Relaxed point defects in NbPO5 (Pnma)

Each is one defect in a periodic cell, named by the atoms that it adds and removes. Nearby atoms may have rearranged, and its site needn't be the most stable one. Unless it was free, the lattice is the bulk crystal's, which may come from another functional.

One O vacancy (Nb16O79P16, charge +2), loosely relaxed in r2SCAN:
111
Lattice="10.6412 6.4098 0 10.6412 -6.4098 0 0 6.4098 -11.9642" pbc="T T T"
O 8.163 4.799 -11.943
O 18.472 8.017 -11.892
O 8.164 11.213 -11.946
O 5.052 8.005 -11.666
O 10.315 8.005 -11.56
P 12.121 4.845 -11.381
O 15.599 8.007 -11.438
P 12.123 11.175 -11.379
O 10.253 1.593 -11.294
P 6.773 4.802 -11.338
P 17.414 4.809 -11.342
Nb 12.125 1.601 -10.622
O 11.953 3.562 -10.538
O 1.328 6.047 -10.531
O 6.593 3.578 -10.422
O 17.231 3.585 -10.438
O 6.6 6.027 -10.432
O 11.954 6.019 -10.417
O 17.246 6.036 -10.426
O 11.944 10.001 -10.417
Nb 6.629 8.011 -10.322
Nb 11.903 8.009 -10.312
Nb 6.571 1.601 -10.248
O 8.128 8.014 -9.181
O 13.518 8.012 -9.227
O 8.285 1.601 -9.149
O 13.062 1.605 -9.02
O 15.943 1.603 -8.907
O 10.827 8.011 -8.752
O 5.572 1.602 -8.649
Nb 14.521 8.014 -7.653
Nb 14.543 1.604 -7.636
Nb 9.263 8.013 -7.632
O 9.237 -0.352 -7.502
O 3.908 3.584 -7.488
O 9.228 3.559 -7.503
O 14.571 3.583 -7.52
O 19.88 3.595 -7.517
O 3.939 6.035 -7.524
O 9.247 6.02 -7.52
O 14.56 6.035 -7.482
Nb 8.924 1.604 -7.428
P 9.436 -1.601 -6.607
P 4.105 4.817 -6.597
P 9.436 4.807 -6.608
P 14.747 4.799 -6.593
O 7.607 8.008 -6.48
O 12.874 8.009 -6.497
O 7.428 1.597 -6.334
O 13.026 1.599 -6.299
O 10.546 1.606 -6.217
O 10.828 -1.606 -6.024
O 15.794 1.608 -6.035
O 5.501 4.801 -6.002
O 10.828 4.807 -6.025
O 16.144 4.807 -6
O 10.437 8.016 -5.949
O 4.995 1.609 -5.832
O 8.356 -1.557 -5.529
O 13.669 -1.543 -5.521
O 8.357 4.771 -5.53
O 13.67 4.757 -5.517
P 11.833 1.603 -5.373
P 17.177 1.603 -5.409
P 11.848 8.013 -5.374
P 6.344 1.603 -5.185
O 11.866 0.381 -4.462
O 17.349 0.391 -4.498
O 1.418 2.828 -4.481
O 11.874 2.824 -4.462
O 17.36 2.812 -4.496
O 12.05 6.789 -4.477
Nb 6.731 -1.64 -4.314
Nb 12.033 -1.605 -4.311
O 6.622 0.374 -4.345
O 6.633 2.832 -4.349
Nb 6.731 4.845 -4.315
Nb 12.032 4.811 -4.31
O 15.764 -1.516 -3.26
O 15.765 4.717 -3.259
O 10.438 -1.672 -3.228
O 10.436 4.876 -3.229
O 13.11 -1.553 -2.757
O 13.11 4.756 -2.756
O 7.79 4.874 -2.751
O 7.792 -1.672 -2.75
Nb 9.385 -1.611 -1.656
Nb 14.726 -1.552 -1.697
O 4.11 0.367 -1.681
O 4.12 2.834 -1.68
Nb 9.384 4.814 -1.657
Nb 14.727 4.754 -1.697
O 9.35 0.374 -1.559
O 9.362 2.827 -1.559
O 14.745 0.397 -1.497
O 14.756 2.806 -1.495
O 9.479 -3.588 -1.377
O 20.107 0.384 -1.383
P 4.05 1.601 -0.813
P 9.212 1.602 -0.653
P 14.546 1.601 -0.58
P 9.232 -4.808 -0.493
O 5.698 -1.596 -0.452
O 16.339 -1.601 -0.455
O 11.042 -1.51 -0.479
O 11.043 4.727 -0.477
O 2.613 1.604 -0.151
O 2.874 -1.622 -0.012
O 13.513 -1.597 -0.014
O 7.84 1.607 -0.004
O 13.148 1.605 -0.005

One Nb vacancy (Nb15O80P16, charge -5), loosely relaxed in r2SCAN:
111
Lattice="10.6412 6.4098 0 10.6412 -6.4098 0 0 6.4098 -11.9642" pbc="T T T"
O 8.182 4.825 -11.909
O 8.181 11.191 -11.91
O 4.894 8.009 -11.512
O 10.182 7.998 -11.452
O 10.071 1.59 -11.444
O 15.533 8.008 -11.446
P 12.098 4.685 -11.264
P 6.787 4.806 -11.322
P 17.427 4.811 -11.322
P 12.097 11.339 -11.26
O 11.958 6.097 -10.595
O 11.941 9.922 -10.609
O 6.607 3.603 -10.399
O 17.199 3.595 -10.425
O 6.569 6.024 -10.426
O 17.259 6.016 -10.401
Nb 6.669 1.605 -10.305
O 11.943 3.651 -10.261
Nb 6.47 8.014 -10.297
Nb 11.905 8.01 -10.335
O 1.318 5.952 -10.243
O 8.205 1.606 -9.299
O 13.616 1.605 -9.299
O 8.174 8.014 -9.26
O 13.493 8.016 -9.224
O 5.516 1.604 -8.727
O 5.556 8.014 -8.718
O 10.833 8.014 -8.735
O 10.99 1.605 -8.507
Nb 14.39 1.603 -7.763
Nb 9.453 1.603 -7.733
Nb 9.212 8.013 -7.713
Nb 14.597 8.014 -7.677
O 9.254 -0.405 -7.527
O 3.935 3.581 -7.49
O 9.244 3.61 -7.521
O 14.536 3.611 -7.536
O 19.876 3.58 -7.5
O 3.904 6.005 -7.54
O 9.248 6.036 -7.501
O 14.585 6.037 -7.489
P 9.424 -1.593 -6.609
P 4.119 4.829 -6.612
P 9.426 4.8 -6.608
P 14.761 4.788 -6.61
O 7.549 1.594 -6.461
O 7.597 8.006 -6.463
O 12.888 8.009 -6.484
O 12.843 1.599 -6.41
O 10.822 -1.613 -5.998
O 5.506 4.824 -6.004
O 10.823 4.81 -5.997
O 16.148 4.785 -6.003
O 10.43 8.017 -5.952
O 5.084 1.607 -5.928
O 15.777 1.604 -5.907
O 10.373 1.605 -5.822
O 8.371 -1.593 -5.512
O 13.681 -1.589 -5.527
O 8.372 4.81 -5.512
O 13.681 4.804 -5.525
P 6.518 1.601 -5.389
P 17.168 1.601 -5.367
P 11.835 8.013 -5.398
P 11.803 1.602 -5.318
O 17.418 0.382 -4.451
O 1.404 2.816 -4.479
O 6.676 2.823 -4.451
O 17.426 2.821 -4.453
O 12.036 6.798 -4.478
O 6.663 0.38 -4.447
O 12.018 0.38 -4.407
O 12.027 2.824 -4.408
Nb 6.732 -1.602 -4.27
Nb 12.05 -1.61 -4.313
Nb 6.734 4.804 -4.27
Nb 12.051 4.815 -4.312
O 10.459 -1.633 -3.225
O 15.769 -1.539 -3.233
O 15.769 4.737 -3.232
O 10.46 4.836 -3.223
O 13.129 -1.633 -2.774
O 13.129 4.838 -2.773
O 7.805 -1.551 -2.738
O 7.806 4.749 -2.739
O 9.252 -3.59 -1.554
Nb 4.067 -1.578 -1.626
Nb 9.441 -1.648 -1.616
Nb 14.708 -1.628 -1.628
O 4.255 0.372 -1.589
O 19.876 0.384 -1.559
O 4.261 2.832 -1.589
Nb 9.442 4.853 -1.614
O 9.388 0.375 -1.509
O 14.736 0.381 -1.523
O 9.407 2.832 -1.498
O 14.741 2.824 -1.518
P 3.845 1.602 -0.704
P 9.113 -4.809 -0.572
P 9.159 1.601 -0.612
P 14.527 1.601 -0.614
O 11.02 -1.684 -0.447
O 5.732 -1.638 -0.448
O 16.372 -1.557 -0.448
O 2.43 1.604 -0.364
O 11.02 4.911 -0.444
O 13.466 -1.662 -0.056
O 2.824 -1.547 -0.055
O 7.743 1.609 -0.072
O 13.104 1.601 -0.1
O 18.251 1.61 -0.141

One Nb vacancy (Nb15O80P16, charge -4, atomic moments summing to 0.8 μB), loosely relaxed in r2SCAN:
111
Lattice="10.6412 6.4098 0 10.6412 -6.4098 0 0 6.4098 -11.9642" pbc="T T T"
O 8.184 4.823 -11.925
O 8.183 11.191 -11.926
O 10.216 1.587 -11.459
O 4.912 8.008 -11.515
O 10.222 8.004 -11.486
O 15.575 8.008 -11.47
P 12.073 4.726 -11.317
P 6.789 4.807 -11.33
P 17.43 4.808 -11.331
P 12.072 11.299 -11.328
O 11.954 6.073 -10.544
O 11.935 9.96 -10.55
O 6.616 3.597 -10.414
O 11.794 3.628 -10.366
O 17.208 3.596 -10.429
O 1.16 5.992 -10.371
O 6.579 6.023 -10.429
O 17.268 6.021 -10.416
Nb 6.68 1.604 -10.285
Nb 6.48 8.014 -10.289
Nb 11.912 8.013 -10.299
O 8.216 1.605 -9.281
O 13.592 1.602 -9.294
O 8.177 8.013 -9.247
O 13.496 8.019 -9.213
O 5.52 1.602 -8.722
O 5.549 8.013 -8.719
O 10.833 8.015 -8.731
O 10.991 1.606 -8.509
Nb 14.385 1.603 -7.765
Nb 9.463 1.603 -7.715
Nb 9.2 8.012 -7.692
Nb 14.606 8.013 -7.658
O 9.26 -0.407 -7.521
O 3.935 3.578 -7.486
O 9.247 3.611 -7.515
O 14.529 3.612 -7.54
O 19.874 3.576 -7.491
O 3.893 6.002 -7.544
O 9.244 6.039 -7.492
O 14.585 6.038 -7.485
P 9.43 -1.594 -6.605
P 4.111 4.831 -6.613
P 9.429 4.8 -6.603
P 14.755 4.785 -6.611
O 7.554 1.595 -6.458
O 7.589 8.006 -6.457
O 12.896 8.009 -6.476
O 12.847 1.598 -6.406
O 10.828 -1.617 -5.997
O 5.502 4.828 -6.007
O 10.828 4.813 -5.997
O 16.146 4.781 -6.005
O 5.09 1.606 -5.923
O 15.765 1.605 -5.914
O 10.436 8.015 -5.95
O 10.38 1.604 -5.814
O 8.374 -1.593 -5.506
O 13.684 -1.59 -5.519
O 8.373 4.811 -5.504
O 13.685 4.801 -5.519
P 6.526 1.6 -5.385
P 17.151 1.602 -5.368
P 11.839 8.011 -5.391
P 11.81 1.601 -5.312
O 17.398 0.381 -4.453
O 1.407 2.816 -4.471
O 17.409 2.822 -4.456
O 12.041 6.795 -4.473
O 6.669 0.377 -4.446
O 12.024 0.377 -4.403
O 6.679 2.826 -4.449
O 12.031 2.825 -4.404
Nb 6.726 -1.604 -4.294
Nb 12.052 -1.611 -4.312
Nb 6.72 4.807 -4.296
Nb 12.052 4.813 -4.313
O 10.44 -1.629 -3.247
O 15.761 -1.553 -3.234
O 10.439 4.831 -3.249
O 15.762 4.755 -3.236
O 13.113 -1.632 -2.756
O 13.113 4.833 -2.756
O 7.787 -1.584 -2.738
O 7.784 4.78 -2.739
Nb 9.416 -1.618 -1.65
Nb 9.41 4.821 -1.657
Nb 14.707 -1.626 -1.636
O 4.206 0.373 -1.571
O 4.21 2.831 -1.568
Nb 14.711 4.83 -1.64
O 9.341 -3.584 -1.512
O 9.368 0.382 -1.529
O 14.71 0.379 -1.514
O 19.962 0.377 -1.52
O 9.385 2.822 -1.525
O 14.723 2.827 -1.513
P 3.835 1.601 -0.672
P 9.187 -4.811 -0.568
P 9.166 1.602 -0.614
P 14.532 1.604 -0.603
O 5.728 -1.63 -0.453
O 11.037 -1.596 -0.507
O 16.369 -1.565 -0.454
O 11.037 4.823 -0.515
O 2.429 1.602 -0.276
O 7.764 1.61 -0.052
O 13.122 1.612 -0.05
O 18.358 1.61 -0.09
O 13.47 -1.663 -0.018
O 2.83 -1.547 -0.019

One P vacancy (Nb16O80P15, charge -5), loosely relaxed in r2SCAN:
111
Lattice="10.6412 6.4098 0 10.6412 -6.4098 0 0 6.4098 -11.9642" pbc="T T T"
O 8.179 4.804 -11.956
O 8.179 11.211 -11.956
O 2.87 4.815 -11.89
O 13.51 4.791 -11.891
O 10.239 1.595 -11.482
O 4.91 8.006 -11.454
O 10.257 8.004 -11.508
O 15.55 8.006 -11.515
P 6.778 4.808 -11.37
P 17.419 4.808 -11.37
P 12.102 4.794 -11.328
P 12.103 11.232 -11.329
O 6.587 3.595 -10.456
O 17.228 3.593 -10.456
O 6.6 6.023 -10.455
O 17.241 6.021 -10.453
O 11.882 3.598 -10.406
O 1.256 6.019 -10.405
O 11.907 6.023 -10.432
O 11.894 10.002 -10.437
Nb 11.902 8.012 -10.311
Nb 6.672 1.604 -10.231
Nb 11.901 1.604 -10.201
Nb 6.547 8.013 -10.226
O 8.162 1.606 -9.254
O 13.532 1.607 -9.282
O 13.489 8.014 -9.253
O 8.241 8.014 -9.222
O 5.475 1.606 -8.715
O 10.866 1.603 -8.662
O 5.606 8.013 -8.721
O 10.859 8.013 -8.738
O 9.162 -0.41 -7.576
O 9.157 3.617 -7.573
O 14.662 3.608 -7.579
O 4.041 6.004 -7.59
Nb 9.263 8.013 -7.635
Nb 14.532 8.012 -7.649
Nb 14.38 1.6 -7.501
O 3.959 3.583 -7.522
O 19.883 3.585 -7.506
O 9.25 6.032 -7.506
O 14.616 6.031 -7.528
Nb 9.327 1.603 -7.366
P 9.417 -1.577 -6.63
O 7.391 1.598 -6.591
O 12.915 1.583 -6.563
P 4.166 4.824 -6.643
P 9.418 4.784 -6.628
P 14.808 4.793 -6.642
O 7.58 8.009 -6.452
O 12.895 8.006 -6.512
O 10.818 -1.522 -6.059
O 10.819 4.723 -6.059
O 5.563 4.788 -6.037
O 16.206 4.815 -6.039
O 10.465 8.018 -5.998
O 5.017 1.607 -5.868
O 15.756 1.606 -5.905
O 10.015 1.606 -5.767
O 13.752 -1.545 -5.559
O 13.754 4.774 -5.555
O 8.376 -1.605 -5.516
O 8.377 4.817 -5.515
P 6.463 1.602 -5.403
P 17.162 1.602 -5.362
P 11.87 8.012 -5.329
O 6.714 0.389 -4.49
O 17.367 0.382 -4.452
O 1.418 2.839 -4.508
O 6.723 2.812 -4.49
O 17.376 2.821 -4.452
O 12.046 6.776 -4.505
Nb 12.066 -1.381 -4.405
Nb 12.068 4.587 -4.405
Nb 6.722 -1.595 -4.304
Nb 6.723 4.797 -4.304
O 12.12 0.328 -4.152
O 12.149 2.876 -4.174
O 5.128 4.806 -3.265
O 15.767 4.806 -3.266
O 10.422 -1.64 -3.238
O 10.424 4.835 -3.237
O 7.782 -1.587 -2.753
O 7.783 4.787 -2.753
O 13.117 -1.718 -2.702
O 13.115 4.919 -2.699
Nb 9.43 -1.61 -1.706
Nb 14.644 -1.616 -1.7
Nb 9.43 4.813 -1.705
Nb 14.644 4.822 -1.7
O 9.398 -3.593 -1.525
O 4.079 0.392 -1.496
O 9.419 0.382 -1.546
O 14.642 0.379 -1.547
O 20.025 0.387 -1.528
O 4.091 2.814 -1.491
O 9.432 2.823 -1.539
O 14.653 2.826 -1.543
P 9.189 -4.808 -0.609
P 3.861 1.603 -0.585
P 9.19 1.601 -0.641
P 14.503 1.602 -0.625
O 5.719 -1.601 -0.493
O 11.056 -1.607 -0.464
O 16.36 -1.591 -0.492
O 11.056 4.827 -0.464
O 7.799 1.607 -0.079
O 18.414 1.607 -0.072
O 13.091 -4.802 -0.036
O 13.085 1.607 -0.045

One P vacancy (Nb16O80P15, charge -4, atomic moments summing to 0.9 μB), loosely relaxed in r2SCAN:
111
Lattice="10.6412 6.4098 0 10.6412 -6.4098 0 0 6.4098 -11.9642" pbc="T T T"
O 8.165 4.815 -11.952
O 2.855 4.786 -11.917
O 13.509 4.756 -11.875
O 10.245 1.551 -11.489
O 4.907 7.936 -11.469
O 10.242 7.981 -11.492
O 15.55 7.953 -11.497
P 6.764 4.808 -11.365
P 17.427 4.792 -11.377
P 12.101 4.777 -11.314
P 12.098 11.217 -11.336
O 6.582 3.572 -10.491
O 17.223 3.564 -10.475
O 11.861 3.578 -10.398
O 1.272 6.006 -10.406
O 6.581 6.006 -10.423
O 11.923 6.011 -10.419
O 17.261 5.994 -10.444
O 11.878 9.989 -10.447
Nb 11.901 8.001 -10.312
Nb 6.691 1.582 -10.249
Nb 11.865 1.586 -10.198
Nb 6.518 7.998 -10.21
O 8.17 1.597 -9.256
O 13.49 1.621 -9.206
O 8.187 8.024 -9.199
O 13.481 8.047 -9.246
O 10.846 1.582 -8.657
O 16.16 1.622 -8.705
O 5.49 1.681 -8.728
O 10.84 8.01 -8.745
Nb 14.562 8.064 -7.67
O 9.178 -0.411 -7.553
O 9.171 3.619 -7.561
O 14.693 3.669 -7.57
O 14.719 6.083 -7.616
Nb 9.258 8.018 -7.638
Nb 14.387 1.68 -7.497
O 3.934 3.641 -7.511
O 19.903 3.582 -7.476
O 9.216 6.038 -7.542
O 3.878 6.077 -7.476
Nb 9.314 1.606 -7.346
P 14.856 4.887 -6.67
P 9.438 -1.574 -6.606
O 7.388 1.597 -6.587
P 9.397 4.811 -6.64
P 4.12 4.858 -6.594
O 12.913 7.964 -6.504
O 12.964 1.893 -6.412
O 7.594 8.018 -6.429
O 10.796 4.801 -6.056
O 10.84 -1.525 -6.036
O 5.539 4.865 -6.044
O 16.242 4.864 -6.043
O 10.474 7.963 -6.003
O 5.015 1.628 -5.871
O 15.768 1.636 -5.923
O 10.031 1.612 -5.755
O 13.788 4.993 -5.603
O 8.399 -1.594 -5.488
O 13.747 -1.601 -5.475
O 8.352 4.847 -5.535
P 6.458 1.619 -5.398
P 17.166 1.626 -5.352
P 11.877 7.988 -5.351
O 12.393 2.897 -4.772
O 6.715 0.417 -4.472
O 1.407 2.784 -4.487
O 6.717 2.844 -4.508
Nb 12.106 4.66 -4.459
O 12.035 6.724 -4.507
Nb 12.054 -1.39 -4.355
O 17.345 0.409 -4.433
O 17.369 2.848 -4.448
Nb 6.742 -1.569 -4.299
Nb 6.706 4.825 -4.313
O 12.12 0.333 -4.14
O 15.771 4.822 -3.259
O 10.408 -1.653 -3.222
O 10.501 4.656 -3.25
O 5.132 4.794 -3.248
O 7.817 4.806 -2.785
O 13.121 4.751 -2.768
O 13.106 -1.744 -2.674
O 7.777 -1.587 -2.734
Nb 9.422 -1.627 -1.68
Nb 14.645 -1.646 -1.681
Nb 9.439 4.769 -1.727
Nb 14.661 4.78 -1.705
O 20.061 0.353 -1.56
O 9.4 -3.616 -1.515
O 3.996 0.354 -1.515
O 9.401 0.366 -1.531
O 14.63 0.35 -1.54
O 4.087 2.78 -1.482
O 9.386 2.799 -1.51
O 14.697 2.798 -1.522
P 9.201 -4.851 -0.628
P 3.841 1.566 -0.584
P 9.164 1.57 -0.611
P 14.51 1.568 -0.61
O 5.702 -1.575 -0.491
O 16.359 -1.602 -0.49
O 11.047 4.821 -0.469
O 11.051 -1.613 -0.448
O 18.427 1.547 -0.089
O 13.086 -4.811 0
O 7.776 1.563 -0.039
O 13.087 1.599 -0.044
O 8.182 4.785 -0.014

One interstitial O atom (Nb16O81P16, charge -2), loosely relaxed in r2SCAN:
113
Lattice="10.6412 6.4098 0 10.6412 -6.4098 0 0 6.4098 -11.9642" pbc="T T T"
O 2.961 4.794 -11.876
O 8.158 4.798 -11.94
O 8.526 11.209 -11.778
O 10.279 1.623 -11.516
O 4.949 8.036 -11.54
O 10.278 7.962 -11.518
O 15.593 7.977 -11.54
P 6.751 4.805 -11.364
P 12.062 4.807 -11.362
P 12.164 11.216 -11.384
P 16.269 4.811 -10.689
O 6.549 3.58 -10.467
O 1.294 6.027 -10.478
O 6.564 6.035 -10.47
O 11.909 9.994 -10.489
O 11.925 3.585 -10.449
O 17.158 3.573 -10.361
O 11.948 6.027 -10.442
O 17.172 6.041 -10.371
Nb 6.598 1.572 -10.327
Nb 11.925 1.602 -10.311
Nb 6.597 8.041 -10.326
Nb 11.924 8.009 -10.313
O 15.01 4.826 -9.953
O 8.188 1.604 -9.238
O 13.505 1.594 -9.225
O 8.186 8.009 -9.238
O 13.504 8.031 -9.226
O 10.843 1.589 -8.752
O 10.842 8.022 -8.754
O 5.523 1.631 -8.738
O 5.524 7.973 -8.736
Nb 9.248 1.598 -7.672
Nb 14.59 1.611 -7.66
Nb 9.248 8.011 -7.672
Nb 14.589 8.006 -7.661
O 9.241 -0.385 -7.533
O 3.963 3.589 -7.505
O 9.245 3.583 -7.538
O 14.581 3.568 -7.45
O 19.873 3.584 -7.53
O 3.957 6.03 -7.497
O 9.255 6.025 -7.545
O 14.572 6.049 -7.441
P 9.434 -1.605 -6.622
P 4.143 4.807 -6.588
P 9.454 4.806 -6.635
P 14.748 4.806 -6.552
O 7.609 1.602 -6.462
O 12.921 1.577 -6.466
O 7.61 7.995 -6.459
O 12.92 8.052 -6.469
O 10.862 4.801 -6.08
O 10.832 -1.609 -6.047
O 10.459 1.599 -5.996
O 5.521 4.809 -5.968
O 16.184 4.808 -6.026
O 10.459 8.011 -5.996
O 5.154 1.634 -5.95
O 15.797 1.572 -5.947
O 8.377 -1.599 -5.532
O 13.683 -1.609 -5.535
O 8.4 4.813 -5.539
O 13.727 4.797 -5.459
P 6.551 1.615 -5.366
P 11.855 1.601 -5.384
P 17.193 1.586 -5.362
P 11.855 8.011 -5.386
O 6.732 0.386 -4.469
O 12.016 0.373 -4.482
O 1.37 2.825 -4.475
O 6.775 2.822 -4.453
O 12.024 2.806 -4.473
O 17.382 2.818 -4.471
O 12.034 6.8 -4.485
O 17.409 0.383 -4.44
Nb 6.709 -1.604 -4.335
Nb 12.044 -1.606 -4.325
Nb 6.81 4.806 -4.259
Nb 11.924 4.804 -4.271
O 10.442 4.811 -3.296
O 15.775 4.805 -3.27
O 10.436 -1.599 -3.241
O 5.158 4.806 -3.221
O 7.767 -1.609 -2.758
O 13.1 -1.606 -2.799
O 7.787 4.801 -2.704
O 13.115 4.801 -2.721
Nb 9.356 -1.601 -1.683
Nb 14.719 -1.608 -1.688
Nb 14.68 4.802 -1.7
O 14.68 0.387 -1.581
O 20.056 0.415 -1.565
O 4.05 2.807 -1.587
O 9.44 2.791 -1.561
O 9.37 -3.572 -1.536
O 4.047 0.377 -1.544
O 9.34 0.37 -1.545
O 14.705 2.817 -1.548
Nb 9.309 4.808 -1.37
P 3.876 1.608 -0.653
P 14.519 1.591 -0.652
P 9.212 -4.807 -0.642
P 9.211 1.603 -0.643
O 11.209 4.823 -0.59
O 5.72 -1.601 -0.514
O 10.917 -1.585 -0.399
O 16.115 -1.604 -0.279
O 13.37 -1.615 -0.137
O 13.127 -4.795 -0.042
O 7.82 1.629 -0.023
O 13.129 1.6 -0.041
O 18.461 1.6 -0.024

One interstitial O atom (Nb16O81P16, charge -1, atomic moments summing to 0.9 μB), loosely relaxed in r2SCAN:
113
Lattice="10.6412 6.4098 0 10.6412 -6.4098 0 0 6.4098 -11.9642" pbc="T T T"
O 2.953 4.796 -11.885
O 8.184 4.799 -11.924
O 8.453 11.209 -11.811
O 10.27 1.607 -11.497
O 4.953 8.046 -11.533
O 10.269 7.981 -11.5
O 15.595 7.966 -11.534
P 6.769 4.805 -11.38
P 12.162 11.217 -11.375
P 12.077 4.808 -11.343
P 16.362 4.808 -10.804
O 6.558 3.589 -10.468
O 1.304 6.028 -10.467
O 6.573 6.024 -10.469
O 11.923 9.995 -10.476
O 11.901 3.586 -10.439
O 11.92 6.028 -10.432
Nb 6.585 1.615 -10.304
Nb 11.917 1.598 -10.307
O 17.098 3.582 -10.284
O 17.108 6.03 -10.288
Nb 6.585 7.996 -10.304
Nb 11.915 8.015 -10.309
O 14.924 4.821 -10.179
O 8.181 1.592 -9.238
O 13.509 1.608 -9.221
O 8.181 8.021 -9.238
O 13.507 8.016 -9.222
O 10.845 1.579 -8.743
O 5.523 1.679 -8.731
O 5.524 7.931 -8.731
O 10.845 8.033 -8.744
Nb 9.248 1.595 -7.667
Nb 14.574 1.604 -7.651
Nb 9.249 8.014 -7.667
Nb 14.573 8.014 -7.652
O 9.262 6.027 -7.558
O 9.245 -0.385 -7.527
O 3.931 3.59 -7.481
O 9.252 3.581 -7.549
O 14.622 3.58 -7.504
O 19.878 3.585 -7.524
O 3.93 6.029 -7.476
O 14.621 6.038 -7.501
P 9.467 4.806 -6.654
P 9.43 -1.604 -6.619
P 4.136 4.808 -6.569
P 14.765 4.808 -6.579
O 7.608 1.601 -6.465
O 12.922 1.604 -6.463
O 7.609 7.996 -6.464
O 12.921 8.015 -6.463
O 10.868 4.803 -6.086
O 10.837 -1.608 -6.047
O 5.152 1.622 -5.954
O 10.459 1.605 -5.992
O 15.795 1.585 -5.952
O 5.526 4.808 -5.977
O 16.189 4.806 -6.022
O 10.458 8.007 -5.991
O 8.407 4.813 -5.557
O 8.385 -1.599 -5.521
O 13.698 -1.605 -5.49
O 13.718 4.805 -5.512
P 6.549 1.609 -5.369
P 11.852 1.611 -5.38
P 17.192 1.59 -5.367
P 11.852 8.001 -5.38
O 6.733 0.383 -4.469
O 12.019 0.369 -4.493
O 17.405 0.38 -4.453
O 1.377 2.83 -4.487
O 6.77 2.823 -4.461
O 12.027 2.807 -4.462
O 17.385 2.818 -4.471
O 12.028 6.802 -4.467
Nb 6.708 -1.604 -4.331
Nb 12.016 -1.605 -4.346
Nb 6.842 4.806 -4.292
Nb 11.921 4.804 -4.276
O 10.432 -1.601 -3.257
O 10.445 4.807 -3.299
O 15.784 4.804 -3.261
O 5.152 4.804 -3.242
O 13.056 -1.606 -2.752
O 7.784 -1.609 -2.75
O 7.787 4.803 -2.725
O 13.125 4.802 -2.731
Nb 14.685 -1.607 -1.77
Nb 9.363 -1.602 -1.681
Nb 14.674 4.803 -1.7
O 14.678 0.375 -1.571
O 20.051 0.414 -1.556
O 4.047 2.82 -1.574
O 9.431 2.79 -1.553
O 9.362 -3.568 -1.502
O 4.05 0.381 -1.532
O 9.337 0.364 -1.512
O 14.706 2.814 -1.536
Nb 9.3 4.807 -1.372
P 9.202 -4.816 -0.623
P 3.875 1.613 -0.645
P 9.201 1.61 -0.626
P 14.518 1.586 -0.646
O 11.184 4.821 -0.563
O 5.739 -1.6 -0.522
O 11.016 -1.589 -0.462
O 16.187 -1.603 -0.341
O 13.128 -4.787 -0.031
O 13.464 -1.611 -0.01
O 7.807 1.646 -0.005
O 13.13 1.59 -0.031
O 18.449 1.575 -0.003

One interstitial O atom (Nb16O81P16, charge -3, atomic moments summing to 0.9 μB), loosely relaxed in r2SCAN:
113
Lattice="10.6412 6.4098 0 10.6412 -6.4098 0 0 6.4098 -11.9642" pbc="T T T"
O 2.969 4.794 -11.879
O 8.161 4.798 -11.945
O 8.557 11.208 -11.769
O 4.946 8.037 -11.557
O 15.587 7.977 -11.559
O 10.274 1.622 -11.535
O 10.273 7.963 -11.537
P 6.755 4.805 -11.366
P 12.064 4.807 -11.364
P 12.17 11.216 -11.389
P 16.277 4.811 -10.689
O 6.553 3.582 -10.471
O 11.927 3.586 -10.453
O 1.297 6.023 -10.485
O 6.569 6.032 -10.473
O 11.913 9.996 -10.497
O 17.167 3.579 -10.367
O 11.948 6.024 -10.446
O 17.181 6.036 -10.378
Nb 6.612 1.571 -10.327
Nb 11.938 1.6 -10.317
Nb 6.612 8.043 -10.326
Nb 11.937 8.009 -10.318
O 15.016 4.826 -9.956
O 8.161 1.609 -9.217
O 13.482 1.593 -9.206
O 8.161 8.007 -9.216
O 13.48 8.033 -9.207
O 5.495 1.627 -8.76
O 10.819 1.588 -8.774
O 5.496 7.978 -8.759
O 10.819 8.023 -8.775
Nb 9.265 1.599 -7.67
Nb 14.6 1.611 -7.657
Nb 9.265 8.011 -7.67
Nb 14.598 8.006 -7.659
O 9.246 -0.387 -7.528
O 3.967 3.592 -7.5
O 9.251 3.587 -7.534
O 19.878 3.588 -7.525
O 3.962 6.027 -7.492
O 9.261 6.022 -7.539
O 14.578 3.571 -7.443
O 14.57 6.047 -7.434
P 9.438 -1.604 -6.62
P 4.147 4.807 -6.585
P 9.458 4.806 -6.63
O 12.914 1.575 -6.45
P 14.748 4.806 -6.547
O 12.913 8.053 -6.452
O 7.603 1.604 -6.449
O 7.605 7.993 -6.445
O 10.866 4.801 -6.073
O 10.837 -1.608 -6.043
O 10.452 1.6 -5.967
O 5.526 4.809 -5.963
O 16.186 4.808 -6.023
O 10.453 8.009 -5.967
O 5.148 1.635 -5.927
O 15.791 1.572 -5.925
O 8.383 -1.598 -5.526
O 13.689 -1.609 -5.527
O 8.405 4.813 -5.531
P 6.551 1.615 -5.359
P 11.853 1.602 -5.372
P 17.194 1.584 -5.355
O 13.732 4.798 -5.448
P 11.854 8.011 -5.373
O 6.73 0.385 -4.457
O 12.015 0.373 -4.465
O 1.371 2.826 -4.459
O 12.026 2.807 -4.458
O 17.381 2.818 -4.459
O 12.034 6.8 -4.467
O 17.407 0.382 -4.427
O 6.772 2.822 -4.438
Nb 6.713 -1.604 -4.334
Nb 12.048 -1.605 -4.321
Nb 6.813 4.806 -4.253
Nb 11.927 4.804 -4.265
O 10.439 4.81 -3.297
O 15.772 4.805 -3.275
O 10.431 -1.6 -3.248
O 5.157 4.806 -3.223
O 7.763 -1.609 -2.754
O 13.095 -1.607 -2.791
O 7.782 4.801 -2.693
O 13.113 4.801 -2.715
Nb 9.358 -1.602 -1.686
Nb 14.722 -1.607 -1.688
Nb 14.686 4.803 -1.703
O 9.37 -3.573 -1.553
O 4.048 0.377 -1.559
O 9.341 0.369 -1.561
O 14.678 0.387 -1.599
O 20.051 0.412 -1.581
O 4.049 2.808 -1.602
O 9.435 2.791 -1.578
O 14.704 2.818 -1.565
Nb 9.318 4.807 -1.373
P 9.21 -4.808 -0.653
P 3.877 1.608 -0.663
P 9.209 1.603 -0.654
P 14.519 1.591 -0.664
O 11.222 4.821 -0.603
O 5.724 -1.6 -0.519
O 10.923 -1.587 -0.407
O 16.115 -1.603 -0.281
O 13.123 -4.796 -0.067
O 13.373 -1.614 -0.138
O 7.812 1.627 -0.051
O 13.123 1.599 -0.069
O 18.454 1.601 -0.052
